Relaxed structures from a DFT study of the reaction SnCl4(g) + H* → SnCl3* + HCl(g) (exchange with a surface group; the two bonds swap partners) at a surface Si atom on H-covered Si(110)

They can include metastable forms and reference structures, such as a clean host or a free molecule. Learned potentials proposed many of the starting structures, and made any amorphous part.

A slab (Cl4H24Si60Sn), relaxed in r2SCAN+rVV10 with the first 24 atoms held:
89
Lattice="11.5311 0 0 0 10.8716 0 0 0 27.5" pbc="T T F"
H 0 0.499 6
H 3.844 0.499 6
H 7.687 0.499 6
H 1.922 3.578 6
H 5.766 3.578 6
H 9.609 3.578 6
H 0 5.934 6
H 3.844 5.934 6
H 7.687 5.934 6
H 1.922 9.014 6
H 5.766 9.014 6
H 9.609 9.014 6
Si 0 1.359 7.217
Si 3.844 1.359 7.217
Si 7.687 1.359 7.217
Si 1.922 2.718 7.217
Si 5.766 2.718 7.217
Si 9.609 2.718 7.217
Si 0 6.795 7.217
Si 3.844 6.795 7.217
Si 7.687 6.795 7.217
Si 1.922 8.154 7.217
Si 5.766 8.154 7.217
Si 9.609 8.154 7.217
Si 3.844 -0.001 9.129
Si 7.687 -0.001 9.129
Si 1.922 4.078 9.129
Si 5.765 4.078 9.13
Si 9.609 4.078 9.129
Si 0 5.435 9.13
Si 3.844 5.436 9.13
Si 7.687 5.435 9.13
Si 1.922 9.513 9.13
Si 5.765 9.513 9.13
Si 9.609 9.513 9.13
Si 0 10.87 9.13
Si 0 1.36 11.048
Si 3.843 1.36 11.047
Si 7.687 1.36 11.046
Si 1.921 2.718 11.047
Si 5.765 2.717 11.048
Si 9.609 2.719 11.047
Si 0 6.796 11.047
Si 3.845 6.795 11.05
Si 7.685 6.795 11.049
Si 1.922 8.153 11.049
Si 9.608 8.153 11.049
Si 5.765 8.155 11.05
Si -0.001 0 12.967
Si 3.842 0.003 12.968
Si 7.689 0.002 12.965
Si 1.921 4.079 12.965
Si 5.766 4.073 12.971
Si 9.609 4.079 12.965
Si -0.001 5.438 12.967
Si 3.845 5.435 12.97
Si 7.686 5.435 12.969
Si 1.922 9.513 12.968
Si 5.765 9.517 12.97
Si 9.609 9.512 12.968
Si -0.001 1.368 14.876
Si 3.834 1.367 14.882
Si 7.697 1.365 14.879
Si 1.917 2.715 14.876
Si 5.766 2.695 14.879
Si 9.612 2.715 14.876
Si 0 6.804 14.879
Si 3.845 6.804 14.88
Si 7.686 6.804 14.879
Si 1.922 8.146 14.88
Si 5.766 8.149 14.881
Si 9.609 8.146 14.88
H -0.001 0.497 16.091
H 3.819 0.483 16.086
H 7.714 0.478 16.081
H 1.907 3.595 16.083
H 5.767 3.583 16.084
H 9.617 3.592 16.086
H 0.001 5.929 16.092
H 3.847 5.929 16.092
H 7.684 5.927 16.089
H 1.923 9.02 16.093
H 5.766 9.024 16.095
H 9.608 9.02 16.093
Cl 5.8 0.762 18.535
Cl 3.835 3.955 18.545
Cl 7.618 4.044 18.576
Sn 5.745 2.928 19.299
Cl 5.727 2.919 21.595

A slab (Cl4H24Si60Sn), relaxed in r2SCAN+rVV10 with the first 24 atoms held:
89
Lattice="11.5311 0 0 0 10.8716 0 0 0 27.5" pbc="T T F"
H 0 0.499 6
H 3.844 0.499 6
H 7.687 0.499 6
H 1.922 3.578 6
H 5.766 3.578 6
H 9.609 3.578 6
H 0 5.934 6
H 3.844 5.934 6
H 7.687 5.934 6
H 1.922 9.014 6
H 5.766 9.014 6
H 9.609 9.014 6
Si 0 1.359 7.217
Si 3.844 1.359 7.217
Si 7.687 1.359 7.217
Si 1.922 2.718 7.217
Si 5.766 2.718 7.217
Si 9.609 2.718 7.217
Si 0 6.795 7.217
Si 3.844 6.795 7.217
Si 7.687 6.795 7.217
Si 1.922 8.154 7.217
Si 5.766 8.154 7.217
Si 9.609 8.154 7.217
Si 0 -0.001 9.13
Si 1.922 4.078 9.13
Si 5.766 4.079 9.126
Si 9.61 4.078 9.13
Si 0 5.436 9.131
Si 3.844 5.436 9.13
Si 7.688 5.436 9.13
Si 1.922 9.513 9.13
Si 5.766 9.513 9.131
Si 9.61 9.513 9.13
Si 3.843 10.87 9.13
Si 7.688 10.87 9.129
Si 0.001 1.357 11.049
Si 3.844 1.358 11.049
Si 7.688 1.358 11.047
Si 1.922 2.716 11.048
Si 5.766 2.716 11.038
Si 9.61 2.716 11.048
Si 3.844 6.796 11.049
Si 7.688 6.797 11.049
Si 1.923 8.155 11.05
Si 9.61 8.155 11.049
Si 0.001 6.796 11.05
Si 5.766 8.155 11.051
Si 5.766 4.076 12.95
Si 3.845 0.005 12.975
Si 7.688 0.004 12.971
Si 1.922 4.075 12.967
Si 9.61 4.075 12.967
Si 0 5.435 12.969
Si 3.845 5.435 12.966
Si 7.688 5.435 12.966
Si 1.925 9.513 12.971
Si 5.766 9.514 12.973
Si 9.608 9.512 12.97
Si 0.001 10.869 12.97
Si 0.001 1.365 14.879
Si 3.848 1.377 14.886
Si 7.686 1.373 14.882
Si 1.92 2.712 14.88
Si 5.768 2.722 14.862
Si 9.613 2.71 14.879
Si 0 6.801 14.88
Si 3.846 6.798 14.88
Si 7.687 6.798 14.88
Si 1.924 8.142 14.881
Si 5.766 8.143 14.883
Si 9.608 8.142 14.88
H 5.772 3.634 16.043
H 0.001 0.493 16.094
H 3.857 0.5 16.097
H 7.677 0.492 16.089
H 1.904 3.596 16.086
H 9.625 3.592 16.087
H -0.001 5.927 16.093
H 3.846 5.921 16.093
H 7.687 5.922 16.093
H 1.926 9.014 16.095
H 5.766 9.013 16.099
H 9.607 9.015 16.094
Cl 7.644 2.907 18.446
Cl 3.865 3.091 18.445
Sn 5.756 3.04 19.75
Cl 5.855 4.963 21
Cl 5.665 1.206 21.127

A slab (Cl3H23Si60Sn), relaxed in r2SCAN+rVV10 with the first 24 atoms held:
87
Lattice="11.5311 0 0 0 10.8716 0 0 0 27.5" pbc="T T F"
H 0 0.499 6
H 3.844 0.499 6
H 7.687 0.499 6
H 1.922 3.578 6
H 5.766 3.578 6
H 9.609 3.578 6
H 0 5.934 6
H 3.844 5.934 6
H 7.687 5.934 6
H 1.922 9.014 6
H 5.766 9.014 6
H 9.609 9.014 6
Si 0 1.359 7.217
Si 3.844 1.359 7.217
Si 7.687 1.359 7.217
Si 1.922 2.718 7.217
Si 5.766 2.718 7.217
Si 9.609 2.718 7.217
Si 0 6.795 7.217
Si 3.844 6.795 7.217
Si 7.687 6.795 7.217
Si 1.922 8.154 7.217
Si 5.766 8.154 7.217
Si 9.609 8.154 7.217
Si 0 -0.001 9.13
Si 3.846 0.001 9.128
Si 7.686 0.001 9.129
Si 1.922 4.078 9.128
Si 5.766 4.075 9.143
Si 9.609 4.078 9.127
Si 0 5.433 9.127
Si 3.844 5.433 9.128
Si 7.687 5.433 9.128
Si 1.923 9.514 9.13
Si 5.766 9.514 9.129
Si 9.608 9.514 9.131
Si 0 1.362 11.046
Si 3.841 1.364 11.045
Si 7.69 1.364 11.046
Si 1.92 2.723 11.047
Si 9.61 2.723 11.047
Si 0 6.788 11.046
Si 3.845 6.791 11.045
Si 7.686 6.791 11.045
Si 1.92 8.146 11.044
Si 9.611 8.147 11.045
Si 5.766 8.15 11.044
Si 5.766 2.721 11.081
Si 3.836 10.854 12.94
Si 7.696 10.855 12.943
Si 0 0.001 12.961
Si 1.92 4.078 12.97
Si 5.766 4.108 13.01
Si 9.611 4.078 12.969
Si 0 5.44 12.973
Si 3.833 5.451 12.978
Si 7.698 5.451 12.979
Si 1.912 9.503 12.962
Si 5.766 9.511 12.959
Si 9.619 9.503 12.963
Si 3.811 1.324 14.861
Si 7.721 1.326 14.863
Si 0 1.361 14.877
Si 5.764 2.626 14.856
Si 1.918 2.709 14.878
Si 9.615 2.71 14.877
Si 0 6.803 14.888
Si 3.842 6.828 14.878
Si 7.687 6.827 14.88
Si 1.914 8.155 14.885
Si 5.765 8.167 14.88
Si 9.616 8.154 14.887
H -0.001 0.487 16.088
H 3.82 0.452 16.069
H 7.711 0.456 16.074
H 1.938 3.574 16.094
H 9.601 3.577 16.091
H 0.002 5.924 16.096
H 3.847 5.942 16.078
H 7.681 5.94 16.08
H 1.91 9.041 16.087
H 9.62 9.04 16.089
H 5.765 9.053 16.083
Sn 5.77 3.309 17.378
Cl 7.639 4.324 18.347
Cl 5.733 1.215 18.433
Cl 3.955 4.4 18.368
